Relaxed structures: Fm-3m Ag(110) on I4/mcm SrS2(100)

8 cells of Ag(110) on 2 of SrS2(100), with [1-12] along [011]; the film is strained by +2.7% and −3.8% in the plane and +1.4% along its normal. The learned potential PET-MAD placed the film on the substrate, for up to three pairs of terminations. DFT then relaxed up to 6 Å on each side of the interface, with the rest of the substrate held and the rest of the film rigid, and the same atoms of each slab alone.

The interface (Ag64S48Sr24), relaxed in r2SCAN+rVV10:
136
Lattice="6.1029 7.6353 0 -6.1029 7.6353 0 0 0 43.2" pbc="T T F"
S -0.886 3.818 7.097
S -5.211 7.635 7.096
S 0.892 7.635 7.096
S -0.886 11.453 7.097
Sr -3.047 5.727 7.991
Sr 3.056 5.727 7.991
Sr -3.05 9.545 7.993
Sr 3.053 9.545 7.993
S 0.667 3.82 8.531
S -0.66 7.636 8.527
S 5.442 7.636 8.527
S 0.667 11.455 8.531
S -2.348 3.818 10.214
S -3.752 7.637 10.213
S 2.351 7.637 10.213
S -2.348 11.454 10.214
Sr 0.003 1.909 10.91
Sr 0 5.726 10.911
Sr 0.003 9.544 10.91
Sr 0 13.361 10.911
S 2.275 3.819 11.716
S -2.271 7.639 11.716
S 3.831 7.639 11.716
S 2.275 11.455 11.716
S -0.743 3.818 13.247
S -5.36 7.635 13.247
S 0.743 7.635 13.247
S -0.743 11.453 13.247
Sr -3.051 5.726 13.99
Sr 3.051 5.726 13.99
Sr -3.051 9.544 13.99
Sr 3.051 9.544 13.99
S 0.743 3.818 14.734
S -0.743 7.635 14.734
S 5.359 7.635 14.734
S 0.743 11.453 14.734
S -2.308 3.818 16.299
S -3.795 7.635 16.299
S 2.308 7.635 16.299
S -2.308 11.453 16.299
Sr 0 1.909 17.042
Sr 0 5.726 17.042
Sr 0 9.544 17.042
Sr 0 13.362 17.042
S 2.308 3.818 17.785
S -2.308 7.635 17.785
S 3.795 7.635 17.785
S 2.308 11.453 17.785
S -0.744 3.818 19.321
S -5.36 7.635 19.321
S 0.764 7.634 19.338
S -0.763 11.454 19.338
Sr -3.052 5.726 20.063
Sr 3.052 5.727 20.136
Sr 3.063 9.527 20.097
Sr -3.063 9.562 20.096
S 0.728 3.834 20.836
S -0.743 7.643 20.816
S 5.375 7.62 20.838
S 0.741 11.446 20.818
S -2.298 3.801 22.362
S -3.804 7.65 22.362
S 2.327 7.609 22.502
S -2.328 11.481 22.503
Sr -0.002 9.544 23.046
Sr 0.003 1.91 23.072
Sr -0.096 5.754 23.076
Sr 0.094 13.336 23.08
S 2.134 3.867 23.935
S 3.965 7.6 23.931
S -2.285 7.696 23.872
S 2.283 11.388 23.869
Ag -2.688 4.322 26.007
Ag 1.235 5.31 26.032
Ag 4.838 6.166 26.029
Ag -3.442 7.162 26.007
Ag 0.385 8.116 26.029
Ag 4.066 9.113 25.974
Ag -4.096 10.003 25.982
Ag -0.412 10.995 26.026
Ag 0.34 0.504 27.27
Ag -0.371 3.34 27.272
Ag -1.109 6.177 27.366
Ag -1.879 9.07 27.439
Ag 1.851 10.045 27.436
Ag 1.079 12.938 27.361
Ag 2.639 7.199 27.496
Ag -2.665 11.916 27.497
Ag 1.862 2.371 28.842
Ag -2.682 4.32 28.831
Ag -3.452 7.16 28.831
Ag 4.212 9.109 28.84
Ag 1.125 5.24 28.897
Ag 4.951 6.24 28.895
Ag 0.351 8.119 28.922
Ag -0.378 10.996 28.921
Ag 0.375 0.489 30.315
Ag -0.405 3.356 30.315
Ag 3.416 4.297 30.348
Ag -1.175 6.211 30.32
Ag 2.66 7.182 30.347
Ag -1.946 9.074 30.327
Ag 1.918 10.041 30.327
Ag 1.146 12.904 30.32
Ag 1.893 2.4 31.774
Ag -2.684 4.308 31.774
Ag 1.13 5.263 31.774
Ag 4.944 6.217 31.774
Ag -3.447 7.172 31.774
Ag 0.367 8.126 31.774
Ag 4.181 9.081 31.774
Ag -0.396 10.989 31.774
Ag 0.365 0.491 33.223
Ag -0.398 3.354 33.223
Ag 3.416 4.309 33.223
Ag -1.161 6.217 33.223
Ag 2.654 7.172 33.223
Ag -1.924 9.081 33.223
Ag 1.891 10.035 33.223
Ag 1.128 12.898 33.223
Ag 1.89 2.398 34.724
Ag -2.687 4.307 34.724
Ag 1.127 5.261 34.724
Ag 4.942 6.216 34.724
Ag -3.45 7.17 34.724
Ag 0.365 8.124 34.724
Ag 4.179 9.079 34.724
Ag -0.398 10.988 34.724
Ag 0.361 0.49 36.084
Ag -0.401 3.353 36.084
Ag 3.413 4.307 36.084
Ag -1.164 6.216 36.084
Ag 2.65 7.171 36.084
Ag -1.927 9.079 36.084
Ag 1.887 10.034 36.084
Ag 1.124 12.897 36.084

The strained slab of Fm-3m Ag(110) alone (Ag64), relaxed in r2SCAN+rVV10:
64
Lattice="6.1029 7.6353 0 -6.1029 7.6353 0 0 0 24" pbc="T T F"
Ag 1.889 2.405 6.954
Ag -2.69 4.314 6.952
Ag 1.129 5.265 6.956
Ag 4.942 6.221 6.955
Ag -3.461 7.179 6.955
Ag 0.377 8.135 6.957
Ag 4.164 9.076 6.955
Ag -0.394 10.994 6.956
Ag 0.36 0.497 8.319
Ag -0.401 3.356 8.312
Ag 3.421 4.309 8.318
Ag -1.161 6.225 8.308
Ag 2.656 7.168 8.327
Ag -1.92 9.082 8.312
Ag 1.894 10.042 8.325
Ag 1.129 12.9 8.322
Ag 1.891 2.401 9.819
Ag -2.679 4.311 9.82
Ag 1.125 5.264 9.823
Ag 4.946 6.22 9.825
Ag -3.449 7.174 9.822
Ag 0.367 8.128 9.825
Ag 4.18 9.082 9.827
Ag -0.397 10.992 9.825
Ag 0.369 0.491 11.27
Ag -0.394 3.353 11.268
Ag 3.418 4.308 11.267
Ag -1.159 6.218 11.269
Ag 2.657 7.17 11.27
Ag -1.92 9.081 11.265
Ag 1.895 10.037 11.269
Ag 1.134 12.897 11.269
Ag 1.897 2.398 12.738
Ag -2.681 4.307 12.738
Ag 1.134 5.261 12.738
Ag 4.948 6.215 12.738
Ag -3.443 7.17 12.738
Ag 0.371 8.124 12.738
Ag 4.185 9.079 12.738
Ag -0.392 10.988 12.738
Ag 0.369 0.489 14.186
Ag -0.394 3.352 14.186
Ag 3.42 4.307 14.186
Ag -1.157 6.216 14.186
Ag 2.657 7.17 14.186
Ag -1.92 9.079 14.186
Ag 1.894 10.033 14.186
Ag 1.131 12.896 14.186
Ag 1.894 2.396 15.687
Ag -2.683 4.305 15.687
Ag 1.131 5.259 15.687
Ag 4.945 6.214 15.687
Ag -3.446 7.168 15.687
Ag 0.368 8.123 15.687
Ag 4.183 9.077 15.687
Ag -0.395 10.986 15.687
Ag 0.365 0.488 17.048
Ag -0.398 3.351 17.048
Ag 3.416 4.306 17.048
Ag -1.161 6.215 17.048
Ag 2.654 7.169 17.048
Ag -1.924 9.078 17.048
Ag 1.891 10.032 17.048
Ag 1.128 12.895 17.048
